Relaxed structures: AuIr on amorphous ZrO2

The learned potential PET-MAD made the oxide and the electrode by melting and quenching. DFT then relaxed the atoms toward forces of 0.1 eV/Å.

A periodic stack of oxide and electrode (Au39Ir39O84Zr42), relaxed in r2SCAN:
204
Lattice="10.5 0 0 0 10.5 0 0 0 27.2177" pbc="T T T"
Zr 1.823 2.404 0.04
Zr 1.895 7.926 0.176
Zr 9.607 0.029 0.332
O 0.24 8.981 0.395
Zr 9.588 5.474 0.454
Zr 7.31 3.082 0.589
O 3.072 3.998 0.624
O 5.835 9.953 0.811
O 3.282 1.2 0.913
O 0.829 6.352 0.981
O 3.485 6.503 1.123
O 0.612 3.763 1.243
O 6.074 7.267 1.342
O 0.667 1.18 1.439
O 2.955 9.098 1.417
O 8.57 1.541 1.585
O 5.736 4.462 1.581
O 6.037 1.917 1.758
O 8.447 4.318 1.833
O 8.455 9.46 1.8
O 8.929 6.764 1.986
Zr 2.099 5.107 2.08
Zr 6.895 0.113 2.462
Zr 2.305 0.326 2.53
Zr 4.317 7.916 2.471
Zr 7.136 5.882 2.615
Zr 10.108 2.554 2.768
Zr 5.252 3.135 3.229
Zr 9.353 8.299 3.317
O 0.667 9.272 3.325
O 3.405 4.211 3.384
O 2.729 6.828 3.493
O 5.652 9.22 3.516
O 3.761 1.61 3.551
O 0.469 4.327 3.68
O 5.367 6.626 3.714
O 1.253 1.681 3.863
O 3.196 9.586 3.938
O 6.84 4.235 3.984
O 6.203 1.288 4.191
O 7.872 7.012 4.199
O 9.198 1.66 4.429
O 8.092 9.575 4.388
O 0.129 7.046 4.851
Zr 1.771 8.319 4.927
Zr 4.504 0.252 5.016
Zr 2.688 3.005 5.095
Zr 3.981 5.892 5.126
Zr 6.465 8.018 5.193
O 4.71 3.782 5.378
Zr 0.162 5.064 5.522
Zr 7.644 0.781 5.747
Zr 0.284 1.071 5.776
O 2.27 5.021 5.769
O 3.574 7.743 5.807
O 8.796 4.714 6.008
O 3.289 1.38 6.1
O 0.852 2.972 6.118
Zr 6.838 4.313 6.053
O 5.864 6.205 6.122
O 1.202 9.817 6.063
O 6.038 9.904 6.102
O 6.945 2.425 6.582
O 9.241 0.597 6.89
Au 8.656 7.564 7.154
Au 4.203 2.069 8.746
Au 0.72 6.529 8.712
Au 6.268 7.558 8.694
Au 2.507 4.341 8.892
Au 5.223 4.7 8.865
Au 3.447 7.073 8.853
Au 1.053 9.246 8.853
Au 10.319 3.84 8.952
Au 3.724 9.881 8.959
Au 1.467 1.533 9.077
Au 9.09 1.105 9.272
Au 7.605 3.447 9.408
Au 6.417 10.386 9.351
Au 8.636 6.046 9.509
Au 8.797 8.852 9.514
Au 5.774 2.017 10.975
Au 4.96 8.309 10.954
Au 6.321 5.853 11.152
Au 0.433 10.479 11.248
Au 2.934 2.855 11.278
Au 1.951 8.008 11.408
Au 3.6 5.599 11.5
Au 0.167 2.917 11.562
Au 0.744 5.586 11.601
Au 3.151 10.467 11.808
Au 8.291 1.342 11.915
Ir 8.607 9.179 12.145
Ir 8.217 4.072 12.198
Ir 8.712 6.593 12.201
Ir 5.952 10.262 12.742
Ir 5.637 3.919 12.93
Ir 6.728 7.755 13.181
Ir 4.3 1.789 13.437
Ir 4.205 8.433 13.518
Ir 1.56 1.753 13.574
Ir 0.061 7.817 13.556
Ir 2.415 6.649 13.848
Ir 10.098 10.452 13.797
Ir 3.044 4.105 13.88
Ir 9.869 5.162 13.986
Ir 9.493 2.473 14.225
Ir 6.771 1.739 14.273
Ir 4.976 6.032 14.301
Ir 2.048 9.812 14.493
Ir 7.761 9.84 14.512
Ir 7.586 4.156 14.677
Ir 8.481 7.276 15.198
Ir 4.612 10.425 15.159
Ir 5.176 3.618 15.529
Ir 3.063 2.059 15.618
Ir 0.971 3.743 15.557
Ir 5.96 8.09 15.648
Ir 0.707 6.455 15.778
Ir 0.557 1.127 15.895
Ir 0.044 8.953 15.918
Ir 3.355 8.178 16
Ir 3.122 5.482 16.097
Ir 8.36 1.205 16.306
Ir 6.604 5.719 16.432
Ir 9.192 5.024 16.55
Ir 7.906 9.244 17
Ir 7.166 3.175 17.169
Ir 5.047 1.57 17.252
Ir 5.33 9.56 17.594
Au 2.649 10.44 17.599
Ir 9.502 7.308 17.783
Au 10.03 2.702 17.991
Au 1.62 7.898 18.148
Au 2.403 2.668 18.183
Au 4.714 4.285 18.152
Au 1.159 5.112 18.166
Au 4.277 7.016 18.266
Au 10.355 10.417 18.264
Au 6.912 7.23 18.684
Au 7.295 0.79 18.751
Au 8.496 4.869 19.038
Au 8.93 8.793 19.921
O 2.281 0.623 20.402
O 2.859 7.713 20.708
O 6.986 1.258 21.014
O 1.597 4.224 20.995
O 4.412 5.138 21.06
O 0.531 6.545 21.191
O 10.033 2.598 21.271
O 8.061 4.357 21.27
O 6.818 6.988 21.288
Zr 1.565 2.172 21.363
Zr 2.916 9.503 21.425
O 4.974 9.853 21.368
Zr 10.094 4.848 21.602
Zr 2.676 5.921 21.643
Zr 6.194 5.195 21.842
Zr 8.194 2.362 22.054
O 3.504 2.232 22.21
Zr 5.299 1.159 22.323
O 8.501 9.038 22.266
O 1.009 9.717 22.29
Zr 10.327 8.064 22.408
Zr 6.294 8.537 22.382
O 6.218 3.07 22.625
O 4.659 7.53 23.015
O 9.277 6.387 23.119
O 0.182 4.205 23.393
O 2.812 4.752 23.435
O 1.773 7.158 23.386
O 6.542 10.428 23.396
O 1.311 1.766 23.46
O 3.226 9.824 23.496
O 8.957 1.343 23.72
O 6.316 5.401 23.828
Zr 3.07 2.813 24.174
O 8.23 3.765 24.194
O 4.887 1.747 24.343
Zr 8.352 9.922 24.254
Zr 1.387 10.344 24.349
O 7.257 8.031 24.425
O 10.214 9.082 24.362
Zr 1.336 5.585 24.616
Zr 6.207 3.387 24.747
Zr 8.069 6.068 24.742
Zr 3.775 8.024 24.729
Zr 9.954 2.87 24.896
O 1.448 3.566 25.548
O 4.346 3.99 25.474
O 10.052 5.613 25.649
O 2.84 1.325 25.694
O 2.238 9.063 25.742
O 5.027 9.483 25.665
O 2.637 6.513 25.887
O 0.141 1.066 25.96
O 5.16 7.007 26.025
O 6.431 1.918 26.306
O 8.088 9.891 26.282
O 6.691 4.592 26.412
Zr 4.751 0.727 26.535
O 9.109 3.339 26.7
O 8.099 6.828 26.678
Zr 6.607 8.319 26.785
Zr 4.667 5.275 27.041

A periodic stack of oxide and electrode (Au39Ir39O84Zr42), relaxed in r2SCAN:
204
Lattice="10.5 0 0 0 10.5 0 0 0 27.3981" pbc="T T T"
Zr 6.187 8.52 0.256
Zr 7.552 1.822 0.376
Zr 3.564 0.086 0.511
Zr 3.373 3.386 0.59
O 10.349 5.466 0.626
O 6.667 0.044 0.931
O 6.903 3.819 0.926
O 5.311 6.702 1.139
Zr 9.325 7.051 1.057
O 1.455 2.937 1.226
O 9.35 2.775 1.34
O 4.412 8.998 1.449
O 1.742 0.141 1.494
O 1.76 7.788 1.748
O 4.206 1.769 1.775
O 7.598 8.309 1.828
O 3.541 4.903 1.946
O 9.901 10.483 1.933
Zr 3.615 7.295 2.309
O 8.29 5.729 2.46
O 7.329 1.721 2.614
Zr 0.435 1.962 2.64
Zr 7.948 10.09 2.598
Zr 7.876 3.743 2.815
O 9.832 7.813 3.065
Zr 0.997 9.112 3.063
Zr 5.271 1.393 3.569
O 2.993 8.794 3.73
O 6.179 10.101 3.73
O 2.017 3.017 3.83
O 9.663 3.157 3.845
O 5.664 3.496 3.77
Zr 3.527 4.518 3.931
O 0.899 0.529 4.118
O 4.646 6.391 4.053
O 2.095 5.944 4.177
Zr 8.487 6.72 4.221
O 8.754 10.137 4.507
O 7.772 4.67 4.735
O 3.664 0.859 4.755
O 7.111 7.793 5.227
O 0.883 8.645 5.317
O 6.262 1.499 5.513
O 9.853 6.04 5.509
Zr 3.077 9.481 5.618
Zr 2.233 2.182 5.654
O 3.89 3.462 5.703
Zr 6.936 10.06 5.693
Zr 9.653 3.843 5.791
Zr 6.239 3.608 5.854
Zr 1.37 6.455 5.881
Zr 5.209 7.087 5.852
Zr 10.308 10.475 5.949
O 0.079 2.017 6.092
O 5.066 9.205 6.149
O 1.195 4.386 6.322
O 3.163 7.409 6.297
O 1.917 0.306 6.622
O 5.729 5.378 6.608
O 8.023 3.264 6.814
O 8.518 10.283 6.927
Au 1.505 3.955 8.631
Au 4.197 3.529 8.757
Au 0.04 9.051 8.764
Au 7.647 2.433 8.867
Au 5.264 0.858 8.96
Au 2.464 1.134 8.99
Au 7.783 9.98 8.993
Au 5.999 7.813 9.098
Au 8.642 7.035 9.241
Au 3.597 9.04 9.188
Au 10.249 1.456 9.383
Au 6.441 5.161 9.437
Au 9.474 4.435 9.564
Au 3.686 6.149 9.642
Au 0.926 6.567 9.572
Ir 5.584 2.893 10.89
Au 1.57 9.206 11.033
Ir 1.495 4.052 11.255
Au 9.384 9.869 11.254
Ir 7.736 1.567 11.383
Au 6.572 9.517 11.382
Ir 4.192 0.431 11.518
Ir 1.612 1.365 11.544
Ir 7.727 4.263 11.703
Au 4.084 7.978 11.839
Au 6.779 6.835 11.896
Ir 9.885 2.714 12.013
Ir 3.561 2.808 12.506
Ir 10.088 5.278 12.482
Ir 1.272 7.045 12.473
Ir 3.197 5.381 12.614
Au 9.17 7.842 13.03
Ir 5.525 4.465 13.083
Ir 5.787 1.735 13.18
Ir 2.552 10.179 13.349
Ir 0.005 0.421 13.431
Ir 7.879 0.14 13.681
Ir 1.32 2.716 13.723
Ir 5.164 9.799 13.729
Ir 7.962 2.85 13.906
Ir 7.983 5.454 14.012
Au 4.752 6.874 14.356
Ir 0.866 8.584 14.569
Ir 2.043 6.238 14.794
Au 7.148 8.213 14.808
Ir 3.387 3.968 14.913
Ir 0.001 4.709 14.874
Ir 4.021 1.322 15.044
Ir 9.88 1.992 15.403
Ir 5.835 3.331 15.469
Ir 3.256 8.894 15.48
Ir 1.561 0.554 15.615
Ir 7.407 1.323 15.953
Au 9.334 6.983 16.049
Au 9.387 9.844 15.977
Ir 8.351 3.911 16.292
Au 6.385 5.888 16.343
Ir 5.706 10.067 16.3
Ir 1.389 3.076 16.457
Ir 1.446 7.462 16.925
Ir 3.867 2.827 17.179
Ir 2.669 5.199 17.201
Ir 3.464 0.214 17.345
Au 4.406 7.479 17.497
Ir 0.105 5.089 17.566
Au 7.277 8.263 17.733
Au 6.515 2.56 18.198
Au 10.084 8.712 18.43
Au 0.788 0.721 18.466
Au 8.238 0.329 18.584
Au 9.438 2.815 18.626
Au 5.027 4.944 18.614
Au 7.979 5.411 18.604
Ir 1.67 3.415 18.934
Au 2.537 8.946 19.013
Au 5.505 10.053 19.125
Au 3.489 1.437 19.596
Au 6.073 7.125 19.894
Zr 1.131 5.69 20.44
O 2.416 7.171 20.379
O 5.337 3.794 20.802
O 10.001 6.617 20.931
O 1.329 3.599 21.035
O 7.725 8.651 21.014
O 8.111 1.963 21.407
O 3.393 1.981 21.712
Zr 10.187 2.503 21.724
O 10.213 0.448 21.844
O 2.524 9.429 21.818
Zr 6.994 3.663 21.935
Zr 8.066 10.389 21.916
Zr 3.615 3.917 21.974
O 5.034 6.914 21.979
Zr 8.525 7.176 22.09
O 9.206 4.178 22.32
O 2.243 5.557 22.28
Zr 3.169 7.471 22.296
O 6.017 0.055 22.384
Zr 3.982 0.245 22.486
O 7.282 5.604 22.66
O 9.46 8.797 22.928
Zr 0.859 9.683 23.11
O 5.269 4.098 23.232
O 2.219 0.526 23.778
O 10.491 2.336 23.761
O 6.99 8.159 23.812
O 4.341 9.049 23.829
O 7.476 2.911 23.863
Zr 5.807 6.512 23.943
O 1.744 7.961 23.92
O 8.011 0.116 24.007
O 2.871 3.62 23.999
O 3.762 6.442 24.143
O 4.681 1.349 24.22
O 9.094 6.664 24.207
Zr 8.767 4.65 24.346
Zr 6.035 10.126 24.665
Zr 2.043 5.421 24.883
Zr 9.15 1.481 25.03
Zr 5.633 3.032 24.958
Zr 8.85 8.517 25.03
O 10.353 10.043 24.993
Zr 2.233 2.028 25.061
O 0.129 4.831 25.169
O 6.796 5.045 25.221
Zr 3.374 8.197 25.543
O 6.643 1.555 25.953
O 5.322 7.206 25.99
O 8.819 3.273 26.096
O 7.295 9.224 26.074
O 0.613 1.701 26.262
O 2.44 6.652 26.35
O 2.099 3.948 26.417
O 4.785 9.705 26.376
O 2.218 9.66 26.547
O 3.456 1.722 26.646
O 4.801 4.052 26.582
O 8.975 0.679 26.923
O 9.908 8.44 27.016
Zr 0.091 3.751 27.153
Zr 6.212 5.465 27.248
O 7.764 6.768 27.168
Zr 0.326 10.242 27.239

A periodic stack of oxide and electrode (Au39Ir39O84Zr42), relaxed in r2SCAN:
204
Lattice="10.5 0 0 0 10.5 0 0 0 27.4363" pbc="T T T"
Zr 8.139 9.479 0.043
O 4.627 10.302 0.016
O 8.97 4.336 0.134
Zr 6.47 6.395 0.121
O 3.869 3.296 0.194
Zr 1.541 5.678 0.197
Zr 3.631 8.582 0.203
Zr 7.78 2.602 0.283
O 0.447 1.091 0.502
Zr 1.967 2.452 0.763
O 4.683 6.819 0.814
O 5.89 1.82 0.873
O 8.352 0.784 0.963
O 6.628 4.439 1.145
O 2.265 7.31 1.345
O 6.578 9.101 1.329
O 7.989 6.76 1.459
O 0.011 6.205 1.623
O 1.736 4.268 1.668
O 9.329 9.151 1.833
O 3.391 1.331 1.915
Zr 4.964 3.598 1.881
Zr 5.321 0.224 2.158
Zr 8.898 5.006 2.167
Zr 9.884 0.779 2.32
O 4.016 9.08 2.3
O 8.7 2.81 2.364
Zr 0.545 7.932 2.579
O 1.015 2.102 2.843
O 1.002 9.95 2.892
O 3.823 4.936 2.974
Zr 3.961 7.035 2.976
Zr 7.571 8.255 2.953
O 6.037 6.897 3.168
O 5.479 2.312 3.31
O 6.863 10.232 3.495
Zr 2.414 0.746 3.631
Zr 1.73 4.09 3.803
O 10.166 4.373 3.79
O 7.548 4.746 3.925
O 1.994 7.353 3.924
O 9.459 7.507 3.882
O 9.338 0.954 4.327
O 4.215 0.22 4.521
O 2.963 2.625 4.465
Zr 8.627 3.022 4.526
O 4.338 6.945 5.016
O 7.229 8.207 5.024
Zr 6.331 6.074 5.098
Zr 4.929 2.651 5.28
O 6.976 1.929 5.482
O 2.056 4.984 5.517
Zr 7.154 10.348 5.495
O 1.688 0.352 5.625
O 5.344 4.469 5.855
Zr 2.384 6.898 5.908
Zr 9.13 7.609 5.926
O 9.854 2.697 6.11
Zr 10.364 0.813 6.26
O 7.941 6.104 6.346
O 8.991 9.733 6.282
O 0.494 7.375 6.381
Zr 3.722 10.291 6.456
O 5.687 9.83 6.682
O 4.233 1.715 6.927
O 3.027 8.533 7.007
Au 4.64 5.282 8.129
Au 5.403 7.996 8.178
Au 1.974 4.519 8.539
Au 7.718 1.364 8.683
Au 9.646 3.511 8.731
Au 1.373 1.71 8.795
Au 4.11 1.701 9.073
Au 10.241 6.199 9.092
Au 9.988 10.327 9.051
Au 7.507 6.545 9.178
Au 2.27 7.305 9.161
Au 6.793 3.896 9.308
Au 7.49 9.294 9.707
Au 4.702 9.658 10.309
Au 1.858 9.845 10.446
Au 4.784 6.683 10.478
Au 3.976 4.033 10.665
Au 1.048 3.582 10.917
Au 10.035 8.234 10.861
Au 6.232 1.73 10.974
Au 9.178 1.758 11.102
Au 8.775 4.759 11.147
Ir 3.407 1.492 11.62
Au 2.187 7.286 11.895
Au 7.424 7.323 11.886
Ir 6.138 4.798 12.291
Ir 1.007 1.185 12.501
Au 7.92 10.063 12.463
Ir 4.747 8.131 12.716
Ir 5.211 0.142 12.915
Au 10.449 6.267 12.956
Ir 7.616 2.884 13.113
Ir 2.747 9.772 13.137
Ir 3.823 5.401 13.162
Ir 0.021 9.38 13.238
Ir 2.355 3.274 13.304
Ir 10.195 3.508 13.313
Ir 4.953 2.736 13.393
Ir 8.084 5.32 13.903
Ir 9.432 1.106 14.236
Ir 5.885 6.491 14.325
Ir 8.692 7.897 14.31
Ir 2.97 7.492 14.601
Ir 6.372 9.029 14.665
Ir 6.756 1.17 14.822
Ir 1.665 5.242 14.911
Ir 1.373 0.273 15.053
Ir 0.588 8.099 15.33
Ir 3.358 2.36 15.429
Ir 4.169 10.441 15.365
Ir 0.754 2.814 15.526
Ir 8.535 3.28 15.529
Ir 4.09 5.265 15.82
Ir 5.71 3.267 15.873
Ir 8.453 9.929 15.963
Au 9.752 5.847 16.058
Ir 4.879 7.841 16.34
Au 6.999 5.655 16.633
Ir 2.509 9.047 16.729
Ir 6.116 10.158 17.067
Ir 9.692 1.577 17.186
Ir 2.356 3.961 17.208
Ir 0.122 9.746 17.275
Ir 1.909 1.308 17.391
Ir 7.207 2.002 17.483
Ir 4.547 1.596 17.667
Au 3.292 6.525 18.126
Au 9.045 4.005 18.17
Au 4.875 4.212 18.438
Au 6.665 7.914 18.439
Au 0.691 5.638 18.549
Au 9.344 7.65 18.474
Ir 8.382 10.334 18.515
Au 4.223 9.242 18.831
Au 1.505 8.35 19.226
Au 0.871 2.888 19.336
Au 7.152 5.473 19.382
Au 2.807 0.852 19.827
Zr 6.121 1.628 20.215
O 7.792 0.326 20.376
O 7.459 3.059 20.64
O 5.175 6.778 20.897
O 2.75 5.038 20.999
O 4.814 2.831 21.349
Zr 4.618 4.931 21.41
O 1.156 7.55 21.386
O 0.102 3.405 21.544
O 7.468 8.371 21.497
O 5.339 0.196 21.586
Zr 0.95 5.534 21.65
O 0.135 10.413 21.625
Zr 5.354 8.563 21.692
O 9.275 5.591 21.814
O 2.608 0.436 22.13
Zr 8.531 3.626 22.149
Zr 8.675 10.029 22.056
O 6.775 5.047 22.59
Zr 1.541 9.168 22.568
Zr 0.804 1.74 22.662
O 3.548 8.385 22.717
Zr 7.948 6.809 22.779
O 9.051 1.6 22.855
Zr 4.289 1.552 22.968
O 2.566 2.739 23.049
O 9.533 8.351 23.155
O 6.326 2.295 23.36
O 4.285 5.251 23.494
O 1.639 5.534 23.529
O 6.038 7.8 23.54
O 7.464 10.153 23.71
O 0.868 0.232 24.145
O 0.429 3.223 24.293
O 8.203 3.714 24.251
Zr 3.38 6.974 24.308
O 1.557 8.031 24.336
Zr 6.001 4.172 24.418
O 8.853 6.205 24.526
Zr 7.763 1.534 24.604
O 4.773 0.383 24.667
Zr 2.349 3.958 24.744
O 4.243 3.02 24.843
Zr 10.174 7.674 25.012
Zr 6.015 9.233 25.042
Zr 9.697 4.246 25.61
O 4.334 8.133 25.693
O 6.244 5.448 25.86
O 2.832 5.782 25.922
O 6.506 2.708 25.99
O 9.091 2.187 26.108
Zr 0.964 0.177 26.162
O 7.095 0.175 26.155
O 9.752 9.28 26.172
O 0.112 6.147 26.285
O 2.551 1.454 26.367
O 7.129 8.032 26.358
Zr 4.697 1.645 26.488
O 1.215 3.81 26.616
O 1.892 9.151 26.886

A periodic stack of oxide and electrode (Au39Ir39O84Zr42), relaxed in r2SCAN:
204
Lattice="10.5 0 0 0 10.5 0 0 0 27.507" pbc="T T T"
O 4.563 2.408 0.03
Zr 8.913 8.919 0.331
Zr 6.99 5.577 0.366
Zr 3.709 7.271 0.428
O 2.639 0.406 0.546
Zr 9.908 3.962 0.619
O 4.889 8.977 0.588
O 8.523 2.236 0.767
O 1.161 2.663 0.801
O 1.989 8.159 1.004
O 7.43 7.665 1.127
Zr 6.454 2.2 1.173
O 0.779 5.222 1.157
O 5.205 6.171 1.24
O 0.036 10.381 1.178
O 9.943 7.777 1.619
O 3.189 4.034 1.69
O 6.28 4.095 1.816
O 7.944 10.125 1.819
O 8.491 5.246 1.884
O 5.269 0.763 1.956
Zr 1.993 9.823 2.219
Zr 6.073 9.316 2.308
Zr 1.143 6.709 2.431
Zr 9.393 1.113 2.549
O 9.914 3.162 2.717
O 3.334 6.825 2.655
Zr 1.665 3.133 2.93
Zr 4.463 5.001 2.874
Zr 8.471 7.185 3.008
O 1.129 0.998 3.231
O 7.46 1.989 3.166
O 3.922 9.508 3.253
Zr 7.832 4.025 3.485
O 6.442 7.804 3.599
O 3.576 2.645 3.701
O 1.79 4.997 3.686
O 1.503 8.547 3.7
O 10.281 6.602 3.879
O 5.881 4.227 4.169
Zr 4.403 0.934 4.283
O 6.323 10.341 4.273
O 8.806 8.624 4.4
O 7.997 5.763 4.516
O 9.413 0.908 4.56
Zr 3.459 7.749 4.647
O 4.028 5.701 4.869
O 1.129 2.948 5.122
Zr 7.498 1.325 5.318
O 2.848 0.384 5.352
Zr 0.932 0.905 5.395
O 8.158 3.356 5.48
Zr 10.356 7.782 5.61
Zr 6.986 8.609 5.57
O 5.527 2.022 5.672
Zr 1.744 4.902 5.725
O 1.929 7.079 5.786
O 4.954 8.297 5.927
Zr 5.046 4.087 6.014
O 0.333 9.629 6.231
O 10.399 5.569 6.359
Zr 8.37 5.238 6.481
O 7.543 10.263 6.536
O 8.407 7.368 6.571
O 3.214 4.076 6.779
O 6.373 5.166 6.995
Au 5.023 8.377 8.24
Au 1.128 1.777 8.535
Au 8.856 1.006 8.583
Au 0.418 9.472 8.602
Au 1.396 6.863 8.68
Au 6.785 3.022 8.823
Au 9.504 3.66 8.793
Au 3.999 2.465 8.904
Au 5.995 0.38 9.05
Au 7.962 8.769 8.97
Au 3.094 10.392 9.033
Au 6.463 6.151 9.282
Au 9.351 6.306 9.44
Au 1.947 4.31 9.463
Au 3.787 6.475 10.087
Ir 1.938 8.567 10.729
Ir 4.865 9.015 10.844
Au 5.054 4.117 10.903
Au 10.378 0.765 10.981
Ir 9.878 8.569 11.064
Au 7.868 4.43 11.162
Au 7.717 1.752 11.261
Ir 4.984 1.296 11.46
Au 0.13 3.567 11.489
Ir 7.623 7.092 11.496
Ir 7.46 9.648 11.524
Au 2.648 2.578 11.69
Au 0.736 6.18 11.938
Ir 3.091 10.25 12.241
Ir 3.481 7.799 12.649
Au 3.247 5.12 12.752
Ir 6.077 5.548 13.144
Ir 5.979 8.183 13.121
Ir 0.966 8.544 13.195
Au 1.079 1.045 13.37
Ir 6.073 2.9 13.352
Ir 8.902 5.736 13.367
Ir 8.817 8.401 13.404
Ir 6.146 0.3 13.534
Ir 8.852 0.498 13.465
Ir 8.921 3.093 13.459
Ir 3.911 1.516 14.041
Ir 4.021 9.425 14.641
Ir 4.574 6.859 14.873
Ir 4.656 4.226 15.069
Ir 7.345 4.415 15.113
Ir 7.386 7.053 15.171
Ir 10.168 7.101 15.247
Ir 7.44 1.794 15.306
Au 2.093 3.154 15.274
Ir 10.067 4.476 15.345
Au 2.072 5.759 15.263
Ir 10.309 9.773 15.329
Ir 10.111 1.878 15.432
Ir 7.544 9.677 15.396
Ir 2.193 0.474 15.841
Ir 1.977 8.367 15.761
Ir 5.309 0.584 16.17
Ir 5.553 8.458 16.557
Ir 5.917 5.777 16.93
Ir 5.937 3.082 16.988
Ir 8.72 5.84 17.084
Ir 8.641 3.221 17.166
Ir 8.96 8.379 17.158
Au 8.852 0.529 17.571
Au 3.514 2.096 17.745
Au 3.49 6.907 17.706
Au 0.742 1.992 18.012
Au 0.71 6.903 17.955
Au 0.825 9.705 18.115
Au 3.581 9.791 18.072
Au 2.031 4.481 18.19
Au 6.499 9.975 18.628
Au 7.117 7.402 18.897
Au 4.571 4.467 18.955
Ir 7.218 4.624 18.955
Au 9.982 4.437 19.082
Au 7.037 1.993 19.218
O 4.142 9.207 20.664
O 7.568 5.174 20.873
O 1.743 7.507 20.914
O 2.63 2.328 21.032
O 10.285 9.767 21.037
Zr 3.279 0.469 21.236
O 0.241 4.598 21.245
Zr 2.199 4.194 21.334
O 3.722 5.549 21.326
O 5.713 7.342 21.313
O 7.579 0.168 21.764
Zr 3.523 7.556 21.767
Zr 6.061 9.299 21.796
Zr 5.812 5.372 21.882
O 8.434 2.676 22.039
O 5.042 0.691 22.146
Zr 0.404 8.209 22.169
Zr 9.585 0.663 22.268
Zr 8.985 4.691 22.255
O 5.473 3.504 22.561
O 2.244 9.963 22.572
Zr 6.691 1.907 22.74
O 0.459 1.912 23.065
O 9.753 6.698 23.054
O 2.174 4.364 23.349
O 4.553 8.718 23.255
O 7.249 5.305 23.452
O 10.142 9.576 23.536
O 2.123 7.495 23.57
O 7.09 8.62 23.556
O 4.78 6.118 23.765
O 8.27 0.861 24.149
O 9.537 4.211 24.17
Zr 0.827 3.218 24.455
Zr 2.802 9.32 24.48
O 6.6 2.542 24.654
Zr 8.577 9.406 24.794
Zr 5.958 4.465 24.888
Zr 2.983 5.845 24.87
Zr 5.692 8.056 25.008
Zr 9.782 6.072 25.151
O 4.041 4.131 25.379
O 4.49 10.083 25.411
O 1.034 5.272 25.472
O 3.648 7.707 25.741
O 1.491 10.109 25.678
O 2.045 2.311 25.848
Zr 8.036 1.921 26.025
O 9.59 7.963 25.952
O 6.178 6.267 26.057
O 10.034 2.645 26.225
O 7.119 8.876 26.155
O 9.237 0.108 26.462
O 6.914 3.766 26.766
O 8.951 5.362 26.84
Zr 0.772 0.939 26.957
O 6.57 0.936 27.026
O 3.027 5.633 26.999
Zr 4.526 0.351 27.246
Zr 2.997 3.562 27.23
